Relaxed structures: In(101) on MgF2(110) (rutile structure)

The metal film is strained to fit the substrate, and the learned potential PET-MAD placed it. DFT then relaxed the substrate's upper half and the film's two nearest planes, with the rest of the film rigid.

The strained film alone (44 In atoms), relaxed in r2SCAN+rVV10:
44
Lattice="-6.5114 -6.0764 0 6.5114 -9.1146 0 0 0 31.2274" pbc="T T F"
In -0.127 -13.654 17.039
In 0.377 -10.443 17.049
In 2.864 -12.235 17.083
In 3.374 -9.005 17.092
In -2.027 -8.548 17.14
In 0.916 -7.182 17.104
In -4.252 -6.449 17.079
In 3.893 -5.789 17.136
In -1.338 -5.118 17.122
In 1.571 -3.808 17.137
In -0.688 -1.737 17.054
In 0.931 -12.442 19.856
In 3.925 -11.029 19.853
In -1.455 -10.541 19.866
In 1.491 -9.188 19.862
In -3.859 -8.643 19.909
In 4.499 -7.743 19.855
In -0.886 -7.249 19.881
In 2.054 -5.909 19.893
In -3.224 -5.27 19.889
In -0.28 -3.905 19.876
In 0.348 -0.552 19.86
In 1.193 -11.987 22.818
In 4.152 -10.606 22.818
In -1.175 -10.053 22.818
In 1.785 -8.672 22.818
In -3.543 -8.12 22.818
In 4.744 -7.291 22.818
In -0.583 -6.739 22.818
In -5.911 -6.186 22.818
In 2.377 -5.358 22.818
In -2.951 -4.805 22.818
In 0.009 -3.424 22.818
In -0.698 -11.955 25.518
In 2.262 -10.574 25.518
In -3.066 -10.021 25.518
In 5.221 -9.193 25.518
In -0.106 -8.64 25.518
In 2.853 -7.259 25.518
In -2.474 -6.707 25.518
In 0.486 -5.326 25.518
In -4.842 -4.773 25.518
In -1.882 -3.392 25.518
In 1.078 -2.011 25.518

The substrate's slab alone (60 F and 30 Mg atoms), relaxed in r2SCAN+rVV10:
90
Lattice="-6.5114 -6.0764 0 6.5114 -9.1146 0 0 0 31.2274" pbc="T T F"
F -3.255 -9.119 5.5
F 3.257 -9.119 5.5
F -3.255 -6.081 5.5
F 3.257 -6.081 5.5
F -3.255 -3.042 5.5
Mg 3.258 -10.638 6.635
Mg -3.253 -7.599 6.635
Mg 3.258 -7.599 6.635
Mg -3.253 -4.561 6.635
Mg 3.258 -4.561 6.635
F 1.23 -13.675 6.673
F -1.224 -10.637 6.669
F 1.23 -10.637 6.673
F -5.281 -7.598 6.673
F -1.224 -7.598 6.669
F 1.23 -7.598 6.673
F 5.287 -7.598 6.669
F -1.224 -4.56 6.669
F 1.23 -4.56 6.673
F -1.224 -1.522 6.669
Mg 0.003 -12.156 6.85
Mg 0.003 -9.118 6.85
Mg 0.003 -6.079 6.85
Mg 0.003 -3.041 6.85
Mg 0.003 -0.003 6.85
F -3.253 -9.117 8.052
F 3.258 -9.117 8.052
F -3.253 -6.079 8.052
F 3.258 -6.079 8.052
F -3.253 -3.04 8.052
F 0.001 -12.153 8.767
F 0.001 -9.115 8.767
F 0.001 -6.077 8.767
F 0.001 -3.039 8.767
F 0.001 -0.001 8.767
Mg 0 -13.672 10.04
F -1.971 -10.634 10.04
Mg 0 -10.634 10.04
F 1.971 -10.634 10.04
F 4.54 -10.634 10.04
Mg -3.256 -9.115 10.04
Mg 3.256 -9.115 10.04
F -4.54 -7.596 10.04
F -1.971 -7.595 10.04
Mg 0 -7.596 10.04
F 1.971 -7.595 10.04
F 4.54 -7.596 10.04
Mg -3.256 -6.076 10.04
Mg 3.256 -6.076 10.04
F -4.54 -4.557 10.04
F -1.971 -4.557 10.04
Mg 0 -4.557 10.04
F 1.971 -4.557 10.04
Mg -3.256 -3.038 10.04
Mg 0 -1.519 10.04
F 0 -12.153 11.314
F 0 -9.115 11.314
F 0 -6.077 11.314
F 0 -3.039 11.314
F 0 0 11.314
F -3.253 -9.117 12.028
F 3.258 -9.117 12.028
F -3.253 -6.079 12.028
F 3.258 -6.079 12.028
F -3.253 -3.04 12.028
Mg 0.004 -12.156 13.231
Mg 0.004 -9.117 13.231
Mg -6.507 -6.079 13.231
Mg 0.004 -6.079 13.231
Mg 0.004 -3.041 13.231
F 1.231 -13.675 13.408
F -1.223 -10.637 13.411
F 1.231 -10.637 13.408
Mg 3.26 -10.638 13.445
F -5.28 -7.598 13.408
Mg -3.252 -7.6 13.445
F -1.223 -7.598 13.411
F 1.231 -7.598 13.408
Mg 3.26 -7.6 13.445
F 5.288 -7.598 13.411
Mg -3.252 -4.561 13.445
F -1.223 -4.56 13.411
F 1.231 -4.56 13.408
Mg 3.26 -4.562 13.445
F -1.223 -1.522 13.411
F -3.253 -9.119 14.579
F 3.258 -9.119 14.579
F -3.253 -6.081 14.579
F 3.258 -6.081 14.579
F -3.253 -3.043 14.579

The strained film alone (44 In atoms), relaxed in r2SCAN+rVV10:
44
Lattice="-6.5114 -6.0764 0 6.5114 -9.1146 0 0 0 31.2274" pbc="T T F"
In 0.071 -15.086 16.36
In 0.663 -11.771 16.36
In 3.623 -10.39 16.36
In -1.705 -9.838 16.36
In 1.255 -8.457 16.36
In -4.072 -7.905 16.36
In 4.215 -7.076 16.36
In -1.113 -6.523 16.36
In 1.847 -5.142 16.36
In -3.48 -4.59 16.36
In -0.521 -3.209 16.36
In 1.086 -13.72 19.128
In -1.281 -11.787 19.128
In 1.678 -10.406 19.128
In -3.649 -9.853 19.128
In 4.638 -9.025 19.128
In -0.69 -8.472 19.128
In 2.27 -7.091 19.128
In -3.057 -6.539 19.128
In -0.098 -5.158 19.128
In -2.465 -3.225 19.128
In 0.494 -1.844 19.128
In -0.756 -13.663 21.845
In 2.204 -12.282 21.845
In -0.164 -10.349 21.845
In 2.796 -8.968 21.845
In -2.532 -8.416 21.845
In 0.428 -7.034 21.845
In -4.9 -6.482 21.845
In 3.388 -5.653 21.845
In -1.94 -5.101 21.845
In 1.02 -3.72 21.845
In -1.348 -1.787 21.845
In 0.313 -12.25 24.544
In 3.273 -10.869 24.544
In -2.055 -10.317 24.544
In 0.905 -8.936 24.544
In -4.423 -8.383 24.544
In 3.865 -7.555 24.544
In -1.463 -7.002 24.544
In 1.497 -5.621 24.544
In -3.831 -5.069 24.544
In -0.871 -3.688 24.544
In -0.279 -0.374 24.544
